Relaxed structures from a DFT study of Ge2H6 adsorbed on α-cristobalite SiO2(101) with 4.9 single silanols per nm²

They can include metastable forms and reference structures, such as a clean host or a free molecule. Learned potentials proposed many of the starting structures, and made any amorphous part.

A slab (Ge2H22O64Si32), relaxed in r2SCAN+rVV10 with the first 40 atoms held:
120
Lattice="12.8567 0 0 -2.0524 12.6918 0 0 0 29" pbc="T T F"
H 7.08 2.814 5
H 3.353 5.987 5
H -0.375 9.16 5
H 8.755 12.333 5
H 1.73 0.184 5.474
H 10.859 3.357 5.474
H 7.132 6.53 5.474
H 3.405 9.703 5.474
O 5.86 1.102 6.332
O 2.133 4.275 6.332
O 11.262 7.448 6.332
O 7.535 10.621 6.332
Si 6.589 2.542 6.355
Si 2.862 5.715 6.355
Si -0.866 8.888 6.355
Si 8.264 12.061 6.355
Si 2.254 0.294 6.843
O 9.267 0.518 6.773
Si 11.383 3.467 6.843
O 5.539 3.691 6.773
Si 7.656 6.64 6.843
O 1.812 6.864 6.773
Si 3.929 9.813 6.843
O 10.941 10.037 6.773
O 0 2.816 6.898
O 9.129 5.989 6.898
O 5.402 9.162 6.898
O 1.675 12.335 6.898
Si 5.232 0.017 7.345
O 2.383 1.84 7.29
Si 1.505 3.19 7.345
O 11.512 5.013 7.29
Si 10.634 6.363 7.345
O 7.785 8.186 7.29
Si 6.907 9.536 7.345
O 4.058 11.358 7.29
O 7.806 2.577 7.414
O 4.078 5.75 7.414
O 0.351 8.923 7.414
O 9.48 12.096 7.414
Si 9.106 1.719 7.851
O 10.407 2.675 7.863
Si 5.378 4.891 7.853
O 6.679 5.848 7.863
Si 1.651 8.065 7.853
O 2.952 9.021 7.863
Si 10.781 11.238 7.851
O -0.776 12.196 7.863
O 5.249 0.661 8.823
O 1.52 3.833 8.824
O 10.644 7.006 8.825
O 6.914 10.18 8.823
O 8.917 1.14 9.347
O 5.192 4.312 9.35
O 10.603 10.653 9.346
O 1.464 7.489 9.351
O 1.715 11.718 10.244
Si 4.563 0.437 10.26
O 0.029 2.213 10.256
Si 0.838 3.616 10.265
O 9.167 5.378 10.256
Si 9.966 6.785 10.268
O 5.439 8.545 10.256
Si 6.234 9.956 10.265
O 3.555 1.656 10.58
O -0.162 4.842 10.587
O 8.963 8.007 10.599
O 5.232 11.179 10.597
Si 9.381 1.374 10.882
Si 5.653 4.538 10.888
Si 1.928 7.718 10.888
Si 11.066 10.896 10.88
O 10.845 0.757 11.15
O 9.506 2.945 11.229
O 7.122 3.93 11.157
O 5.771 6.109 11.237
O 3.393 7.103 11.157
O 2.051 9.289 11.236
O -0.327 10.288 11.17
O -1.677 12.47 11.212
O 5.716 0.456 11.396
Si 12.392 1.145 11.377
O 1.994 3.628 11.397
Si 8.669 4.316 11.384
O 11.125 6.808 11.397
Si 4.941 7.485 11.386
O 7.396 9.976 11.39
Si 1.224 10.666 11.384
Si 3.321 2.766 11.74
Si -0.403 5.953 11.744
Si 8.728 9.132 11.743
Si 4.997 12.301 11.745
O 8.313 0.613 11.829
O 4.589 3.765 11.833
O 0.863 6.954 11.838
O 9.997 10.132 11.826
O 1.482 11.333 12.848
O -0.232 1.786 12.857
O 8.908 4.968 12.856
O 5.178 8.14 12.857
H 0.674 1.735 13.193
O 2.97 2.032 13.152
H 9.816 4.93 13.186
O -0.755 5.227 13.159
H 6.083 8.102 13.193
O 8.386 8.437 13.175
H 2.391 11.285 13.175
O 4.648 11.595 13.171
H 3.384 1.182 13.335
H -0.313 4.398 13.366
H 8.862 7.637 13.419
H 5.144 10.812 13.426
H 8.022 11.673 13.482
H -1.161 11.833 14.003
H 11 9.571 14.721
Ge 8.559 11.752 14.905
Ge 10.853 11.059 15.011
H 10.467 0.498 15.39
H 7.695 10.857 15.791
H -1.447 11.337 16.405

A slab (Ge2H22O64Si32), relaxed in r2SCAN+rVV10 with the first 40 atoms held:
120
Lattice="12.8567 0 0 -2.0524 12.6918 0 0 0 29" pbc="T T F"
H 7.08 2.814 5
H 3.353 5.987 5
H -0.375 9.16 5
H 8.755 12.333 5
H 1.73 0.184 5.474
H 10.859 3.357 5.474
H 7.132 6.53 5.474
H 3.405 9.703 5.474
O 5.86 1.102 6.332
O 2.133 4.275 6.332
O 11.262 7.448 6.332
O 7.535 10.621 6.332
Si 6.589 2.542 6.355
Si 2.862 5.715 6.355
Si -0.866 8.888 6.355
Si 8.264 12.061 6.355
Si 2.254 0.294 6.843
O 9.267 0.518 6.773
Si 11.383 3.467 6.843
O 5.539 3.691 6.773
Si 7.656 6.64 6.843
O 1.812 6.864 6.773
Si 3.929 9.813 6.843
O 10.941 10.037 6.773
O 0 2.816 6.898
O 9.129 5.989 6.898
O 5.402 9.162 6.898
O 1.675 12.335 6.898
Si 5.232 0.017 7.345
O 2.383 1.84 7.29
Si 1.505 3.19 7.345
O 11.512 5.013 7.29
Si 10.634 6.363 7.345
O 7.785 8.186 7.29
Si 6.907 9.536 7.345
O 4.058 11.358 7.29
O 7.806 2.577 7.414
O 4.078 5.75 7.414
O 0.351 8.923 7.414
O 9.48 12.096 7.414
Si 9.107 1.718 7.853
O 10.407 2.676 7.863
Si 5.377 4.892 7.852
O 6.679 5.848 7.863
Si 1.651 8.065 7.854
O 2.952 9.021 7.863
Si 10.78 11.238 7.853
O -0.775 12.194 7.863
O 5.249 0.66 8.823
O 1.52 3.835 8.822
O 10.654 7.01 8.821
O 6.914 10.179 8.824
O 5.184 4.315 9.349
O 8.933 1.137 9.352
O 1.462 7.493 9.354
O 10.591 10.667 9.352
O 0.04 2.194 10.242
O 9.156 5.381 10.231
O 1.721 11.71 10.244
Si 4.564 0.433 10.26
Si 0.835 3.607 10.259
Si 9.965 6.784 10.257
O 5.433 8.549 10.257
Si 6.236 9.956 10.267
O 3.552 1.65 10.579
O -0.175 4.823 10.584
O 8.959 8.005 10.578
O 5.239 11.183 10.599
Si 9.382 1.384 10.89
Si 5.644 4.542 10.887
Si 1.918 7.715 10.894
Si 11.051 10.89 10.89
O 7.114 3.936 11.149
O 10.846 0.78 11.193
O 9.499 2.96 11.216
O 5.762 6.112 11.241
O 3.386 7.107 11.163
O -0.336 10.288 11.157
O 2.035 9.284 11.255
O -1.692 12.46 11.251
O 5.718 0.459 11.394
Si 12.402 1.152 11.388
O 1.993 3.626 11.39
Si 8.66 4.329 11.367
O 11.117 6.794 11.392
Si 4.934 7.49 11.388
O 7.397 9.97 11.392
Si 1.213 10.665 11.384
Si 3.317 2.763 11.736
Si -0.413 5.934 11.741
Si 8.723 9.111 11.739
Si 4.997 12.304 11.746
O 8.31 0.622 11.833
O 4.585 3.762 11.832
O 0.853 6.937 11.833
O 9.991 10.11 11.831
O -0.188 1.834 12.846
O 8.898 5.003 12.832
O 1.452 11.346 12.845
O 5.176 8.148 12.857
O 2.961 2.029 13.146
H 0.726 1.792 13.164
H 9.796 4.932 13.184
O -0.763 5.203 13.153
H 6.085 8.115 13.186
O 8.383 8.374 13.151
H 2.356 11.296 13.184
O 4.648 11.595 13.169
H 3.367 1.174 13.324
H -0.37 4.342 13.33
H 8.777 7.51 13.313
H 5.121 10.792 13.407
H 9.918 2.383 13.837
H 7.692 11.414 13.776
H 10.07 11.872 14.278
Ge 8.646 12.033 14.791
Ge 10.158 1.651 15.149
H 11.296 2.352 15.886
H 8.895 1.767 15.998
H 8.513 11.263 16.1

A slab (Ge2H22O64Si32), relaxed in r2SCAN+rVV10 with the first 40 atoms held:
120
Lattice="12.8567 0 0 -2.0524 12.6918 0 0 0 29" pbc="T T F"
H 7.08 2.814 5
H 3.353 5.987 5
H -0.375 9.16 5
H 8.755 12.333 5
H 1.73 0.184 5.474
H 10.859 3.357 5.474
H 7.132 6.53 5.474
H 3.405 9.703 5.474
O 5.86 1.102 6.332
O 2.133 4.275 6.332
O 11.262 7.448 6.332
O 7.535 10.621 6.332
Si 6.589 2.542 6.355
Si 2.862 5.715 6.355
Si -0.866 8.888 6.355
Si 8.264 12.061 6.355
Si 2.254 0.294 6.843
O 9.267 0.518 6.773
Si 11.383 3.467 6.843
O 5.539 3.691 6.773
Si 7.656 6.64 6.843
O 1.812 6.864 6.773
Si 3.929 9.813 6.843
O 10.941 10.037 6.773
O 0 2.816 6.898
O 9.129 5.989 6.898
O 5.402 9.162 6.898
O 1.675 12.335 6.898
Si 5.232 0.017 7.345
O 2.383 1.84 7.29
Si 1.505 3.19 7.345
O 11.512 5.013 7.29
Si 10.634 6.363 7.345
O 7.785 8.186 7.29
Si 6.907 9.536 7.345
O 4.058 11.358 7.29
O 7.806 2.577 7.414
O 4.078 5.75 7.414
O 0.351 8.923 7.414
O 9.48 12.096 7.414
Si 9.106 1.718 7.853
O 10.407 2.675 7.863
Si 5.378 4.892 7.853
O 6.679 5.848 7.863
Si 1.652 8.065 7.851
O 2.952 9.023 7.863
Si 10.78 11.238 7.852
O -0.775 12.194 7.863
O 5.246 0.659 8.824
O 1.515 3.834 8.824
O 10.641 7.008 8.823
O 6.923 10.181 8.822
O 1.474 7.48 9.347
O 10.591 10.662 9.349
O 8.918 1.141 9.351
O 5.191 4.317 9.352
O 5.438 8.547 10.243
Si 4.563 0.444 10.265
O 0.037 2.204 10.254
Si 0.835 3.612 10.266
O 9.164 5.373 10.252
Si 9.959 6.784 10.263
Si 6.236 9.957 10.259
O 1.701 11.733 10.257
O 3.564 1.671 10.586
O -0.169 4.833 10.595
O 8.957 8.006 10.594
O 5.228 11.177 10.578
Si 9.378 1.368 10.889
Si 5.653 4.548 10.889
Si 1.933 7.723 10.882
Si 11.052 10.894 10.885
O 10.847 0.761 11.159
O 9.495 2.939 11.24
O 7.118 3.935 11.16
O 5.775 6.119 11.237
O 3.397 7.118 11.174
O 2.045 9.298 11.213
O -0.34 10.278 11.154
O -1.681 12.464 11.234
O 5.72 0.456 11.398
Si 12.394 1.145 11.385
O 1.993 3.635 11.397
Si 8.666 4.316 11.386
O 11.121 6.803 11.388
Si 4.949 7.496 11.385
O 7.389 9.975 11.395
Si 1.207 10.665 11.379
Si 3.323 2.781 11.743
Si -0.405 5.957 11.74
Si 8.72 9.126 11.744
Si 4.994 12.286 11.74
O 8.314 0.594 11.833
O 4.587 3.784 11.838
O 0.863 6.957 11.826
O 9.984 10.13 11.83
O 5.209 8.165 12.847
O -0.222 1.803 12.855
O 8.906 4.977 12.853
O 1.441 11.308 12.858
O 4.644 11.55 13.15
H 0.686 1.764 13.185
O 2.97 2.055 13.158
H 9.813 4.94 13.188
O -0.748 5.256 13.17
H 6.12 8.121 13.17
O 8.369 8.414 13.166
H 2.347 11.257 13.194
H 5.054 10.697 13.33
H 3.412 1.225 13.365
H -0.289 4.442 13.4
H 8.847 7.614 13.406
H -1.113 8.482 13.481
H 2.558 8.659 14.002
H 1.87 6.393 14.716
Ge -0.577 8.568 14.904
Ge 1.719 7.88 15.009
H -0.722 10.008 15.383
H 11.418 7.676 15.794
H 2.276 8.157 16.403

A slab (Ge2H22O64Si32), relaxed in r2SCAN+rVV10 with the first 40 atoms held:
120
Lattice="12.8567 0 0 -2.0524 12.6918 0 0 0 29" pbc="T T F"
H 7.08 2.814 5
H 3.353 5.987 5
H -0.375 9.16 5
H 8.755 12.333 5
H 1.73 0.184 5.474
H 10.859 3.357 5.474
H 7.132 6.53 5.474
H 3.405 9.703 5.474
O 5.86 1.102 6.332
O 2.133 4.275 6.332
O 11.262 7.448 6.332
O 7.535 10.621 6.332
Si 6.589 2.542 6.355
Si 2.862 5.715 6.355
Si -0.866 8.888 6.355
Si 8.264 12.061 6.355
Si 2.254 0.294 6.843
O 9.267 0.518 6.773
Si 11.383 3.467 6.843
O 5.539 3.691 6.773
Si 7.656 6.64 6.843
O 1.812 6.864 6.773
Si 3.929 9.813 6.843
O 10.941 10.037 6.773
O 0 2.816 6.898
O 9.129 5.989 6.898
O 5.402 9.162 6.898
O 1.675 12.335 6.898
Si 5.232 0.017 7.345
O 2.383 1.84 7.29
Si 1.505 3.19 7.345
O 11.512 5.013 7.29
Si 10.634 6.363 7.345
O 7.785 8.186 7.29
Si 6.907 9.536 7.345
O 4.058 11.358 7.29
O 7.806 2.577 7.414
O 4.078 5.75 7.414
O 0.351 8.923 7.414
O 9.48 12.096 7.414
Si 9.105 1.718 7.854
O 10.407 2.675 7.864
Si 5.378 4.891 7.853
O 6.679 5.848 7.864
Si 1.652 8.066 7.85
O 2.953 9.022 7.863
Si 10.779 11.238 7.853
O -0.775 12.193 7.863
O 5.251 0.662 8.822
O 1.514 3.831 8.825
O 10.653 7.002 8.825
O 6.922 10.176 8.825
O 5.186 4.314 9.35
O 1.47 7.49 9.349
O 10.585 10.66 9.349
O 8.917 1.145 9.353
O 9.181 5.355 10.245
O 1.717 11.711 10.232
Si 4.569 0.428 10.26
O 0.044 2.189 10.255
Si 0.841 3.6 10.269
Si 9.972 6.769 10.264
O 5.46 8.529 10.256
Si 6.247 9.945 10.266
O 3.558 1.642 10.589
O -0.162 4.821 10.605
O 8.96 7.984 10.59
O 5.234 11.158 10.593
Si 9.38 1.361 10.892
Si 5.653 4.529 10.886
Si 1.934 7.724 10.882
Si 11.054 10.879 10.885
O 7.125 3.923 11.14
O -0.332 10.27 11.137
O 10.849 0.751 11.153
O 3.399 7.113 11.16
O 2.052 9.294 11.239
O -1.684 12.447 11.246
O 9.5 2.929 11.258
O 5.769 6.097 11.25
O 5.725 0.442 11.392
Si 12.396 1.133 11.387
O 2.004 3.616 11.393
Si 8.67 4.307 11.379
O 11.126 6.788 11.4
Si 4.95 7.479 11.389
O 7.407 9.967 11.395
Si 1.211 10.665 11.37
Si 3.326 2.755 11.746
Si -0.395 5.946 11.749
Si 8.729 9.102 11.743
Si 4.997 12.275 11.745
O 8.318 0.583 11.833
O 4.6 3.748 11.833
O 0.866 6.956 11.825
O 10 10.097 11.834
O 8.895 4.987 12.844
O 1.434 11.351 12.832
O -0.226 1.795 12.855
O 5.194 8.137 12.859
H 0.679 1.759 13.192
O 2.979 2.027 13.161
H 9.79 4.922 13.201
O -0.721 5.249 13.183
H 6.105 8.102 13.183
O 8.374 8.374 13.156
H 2.323 11.261 13.203
O 4.648 11.553 13.162
H 3.369 1.163 13.328
H 8.782 7.521 13.337
H -0.256 4.438 13.413
H 5.06 10.704 13.352
H 2.772 5.374 13.451
H 2.687 8.946 14.134
H 0.354 8.217 14.533
Ge 2.545 5.797 14.895
Ge 1.793 8.073 15.009
H 1.508 4.859 15.51
H 3.851 5.628 15.663
H 1.886 8.586 16.443
